Relaxed surfaces of MgV2O6 (Pbca)

Miller indices refer to the conventional cell with roughly a = 18.7 Å, b = 9.0 Å, c = 5.8 Å. A slab's termination, or an adsorbate's site, needn't be the most stable one. Unless it was free, the lattice is the bulk crystal's, which may come from another functional.

A (301) slab (24 Mg, 144 O and 48 V atoms), relaxed in r2SCAN+U with the first 78 atoms held:
216
Lattice="8.9928 0 0 0 25.4329 0 0 0 27.4177" pbc="T T F"
O 1.559 14.465 11.546
Mg 3.03 15.986 11.52
O 1.521 17.473 11.506
O 7.434 10.968 11.646
O 7.472 7.959 11.685
Mg 5.962 9.447 11.671
O 4.372 17.508 11.879
O 8.873 23.904 11.861
O 2.155 20.096 12.024
O 6.055 23.392 11.962
O 1.521 4.189 12.119
O 4.372 4.564 12.125
V 5.923 17.991 12.118
O 4.616 10.907 12.164
O 6.725 13.603 12.18
V 1.438 24.266 12.228
O 6.725 0.651 12.435
V 3.058 11.301 12.497
V 5.923 4.84 12.588
O 2.342 6.864 12.581
Mg 5.962 21.344 12.556
Mg 1.466 2.133 12.749
O 6.838 16.613 12.723
V 1.426 18.637 12.716
V 7.554 12.176 12.808
O 2.229 22.826 12.869
O 2.229 9.873 13.124
O 0.12 12.569 13.141
V 5.935 24.643 13.077
V 1.426 5.486 13.186
O 8.868 18.913 13.18
O 6.017 19.287 13.185
O 1.559 0.085 13.343
O 6.651 3.381 13.28
O 8.868 5.969 13.426
O 4.377 25.006 13.443
Mg 1.466 14.03 13.633
O 2.976 15.517 13.619
O 2.937 12.509 13.659
O 6.017 6.003 13.798
Mg 7.527 7.49 13.784
O 6.055 9.012 13.759
O 0.125 15.552 13.992
O 4.616 21.947 13.975
O 2.342 18.14 14.137
O 7.434 21.436 14.075
O 2.976 2.233 14.232
O 0.125 2.608 14.238
V 7.567 16.035 14.231
O 8.873 8.951 14.277
O 6.764 11.647 14.293
V 3.058 22.31 14.341
O 6.764 24.128 14.548
V 1.438 9.345 14.61
V 7.567 2.883 14.701
O 2.155 4.908 14.694
Mg 7.527 19.388 14.669
O 6.651 14.656 14.837
V 3.07 16.681 14.83
Mg 3.03 0.176 14.862
V 5.935 10.22 14.921
O 2.267 20.869 14.983
O 2.267 7.917 15.237
V 7.554 22.687 15.19
V 3.07 3.529 15.299
O 4.377 10.613 15.254
O 4.621 16.957 15.293
O 7.472 17.331 15.298
O 6.838 1.424 15.394
O 4.621 4.013 15.539
O 2.937 23.561 15.456
O 0.12 23.05 15.556
Mg 3.03 12.074 15.746
O 1.521 13.561 15.732
O 1.559 10.553 15.772
O 7.472 4.047 15.911
Mg 5.962 5.534 15.898
O 7.434 7.055 15.872
O 2.832 3.189 6.475
O 2.561 15.584 6.771
O 6.553 9.278 7.02
O 1.384 22.687 7.235
O 1.75 19.998 7.529
O 6.075 1.287 7.693
O 6.917 3.83 7.752
Mg 3.583 19.246 7.819
O 1.248 7.684 7.895
O 2.255 10.158 7.898
O 4.275 21.184 7.858
V 2.811 2.953 8.034
O 5.009 15.399 8.001
V 3.181 15.288 8.192
O 5.16 18.012 8.238
V 1.169 21.455 8.208
O 7.759 16.864 8.389
O 2.451 1.235 8.529
V 6.075 2.741 8.534
V 7.027 9.052 8.509
V 6.101 16.675 8.637
V 1.323 9.163 8.69
O 6.555 20.313 8.684
Mg 5.98 25.054 8.697
Mg 1.443 5.992 8.82
O 8.622 9.896 8.836
O 4.358 3.323 8.873
O 1.811 4.061 8.878
O 2.461 13.77 8.861
O 6.997 7.306 9.015
V 5.384 21.511 9.011
O 6.062 23.076 8.966
O 8.612 21.643 9.077
O 2.453 16.422 9.284
Mg 0.642 17.312 9.516
O 6.116 9.986 9.591
O 6.179 13.125 9.612
Mg 7.507 11.578 9.723
O 3.151 19.195 9.738
O 2.233 21.73 9.725
O 4.615 0.271 9.938
O 0.056 12.85 9.892
O 0.193 19.193 9.892
O 7.572 25.143 9.881
O 3.058 6.115 10.035
V 7.773 20.052 10.027
V 3.038 0.738 10.101
O 6.858 2.39 10.144
O 0.199 6.323 10.303
O 2.109 8.727 10.302
V 1.593 13.279 10.313
O 6.19 15.959 10.29
Mg 7.717 23.111 10.413
V 7.615 6.737 10.535
V 3.048 20.549 10.617
Mg 3.051 4.115 10.681
O 6.701 18.694 10.688
O 4.745 21.169 10.731
O 2.186 24.749 10.708
V 5.841 14.257 10.759
V 7.612 1.054 10.945
O 2.311 11.819 10.986
O 6.754 5.303 11.12
V 3.05 7.479 11.058
O 4.217 14.37 11.062
O 2.904 2.053 11.153
O 4.583 7.993 11.322
O 7.532 21.18 11.271
O 0.145 1.48 11.353
O 1.461 0.34 16.146
O 4.41 13.528 16.096
O 8.848 20.041 16.065
O 2.239 16.218 16.297
O 6.089 19.468 16.265
O 4.776 7.15 16.355
O 6.682 9.701 16.431
V 5.943 14.042 16.36
V 1.381 20.466 16.473
O 4.248 0.352 16.687
O 2.292 2.827 16.73
V 3.151 7.264 16.659
Mg 5.941 17.406 16.736
O 6.807 22.204 16.71
V 5.945 0.972 16.801
V 1.378 14.783 16.882
Mg 1.276 23.843 17.005
O 2.803 5.562 17.128
V 7.399 8.241 17.104
O 6.884 12.794 17.116
O 8.794 15.198 17.115
O 2.135 19.13 17.273
V 5.955 20.783 17.316
V 1.22 1.468 17.39
O 5.935 15.405 17.383
O 8.799 2.327 17.526
O 8.937 8.671 17.525
O 4.378 21.25 17.479
O 1.421 21.81 17.537
O 5.842 2.325 17.68
Mg 1.486 9.943 17.695
O 6.759 25.224 17.692
O 2.814 8.396 17.806
O 2.877 11.535 17.827
Mg 8.351 4.208 17.901
O 6.54 5.098 18.134
O 0.381 25.31 18.34
V 3.609 0.009 18.407
O 1.996 14.215 18.402
O 7.182 17.459 18.54
O 4.635 18.198 18.544
O 2.931 23.878 18.451
O 6.532 7.751 18.556
O 0.371 11.624 18.581
Mg 7.55 15.528 18.598
O 2.438 1.207 18.734
V 7.67 12.357 18.728
Mg 3.013 21.899 18.721
V 2.892 4.845 18.781
V 1.966 12.468 18.909
V 2.917 18.78 18.884
O 6.542 20.285 18.888
O 1.234 4.657 19.029
V 7.824 0.065 19.209
O 3.832 3.508 19.18
V 5.812 6.233 19.225
O 3.983 6.121 19.417
V 6.181 18.567 19.384
O 6.738 11.362 19.519
O 7.745 13.836 19.523
O 4.717 0.336 19.56
Mg 5.41 2.274 19.599
O 2.076 17.69 19.666
O 2.918 20.233 19.725
O 7.243 1.523 19.889
O 7.609 24.267 20.183
O 2.44 12.243 20.398
O 6.432 5.936 20.647
O 6.161 18.331 20.943
